Relaxed structures from a DFT study of a free-standing 0.66 nm diameter [110] nanowire of Al (Fm-3m); 6 atoms per repeat

They can include metastable forms, forms that only their symmetry keeps from distorting, and reference structures, such as a clean host or a free molecule. Many lattices were held, and may come from another functional.

A wire (6 Al atoms), relaxed in PBEsol:
6
Lattice="2.8202 0 0 0 17.1 0 0 -8.55 14.809" pbc="T F F"
Al 0 3.867 6.217
Al 1.41 1.458 6.265
Al 1.41 6.258 6.275
Al 0 2.292 8.534
Al 0 7.092 8.544
Al 1.41 4.683 8.592

A wire (6 Al atoms), relaxed in r2SCAN:
6
Lattice="2.8202 0 0 0 17.1 0 0 -8.55 14.809" pbc="T F F"
Al 0 3.863 6.218
Al 1.41 1.518 6.267
Al 1.41 6.231 6.261
Al 0 2.319 8.548
Al 0 7.032 8.542
Al 1.41 4.687 8.591
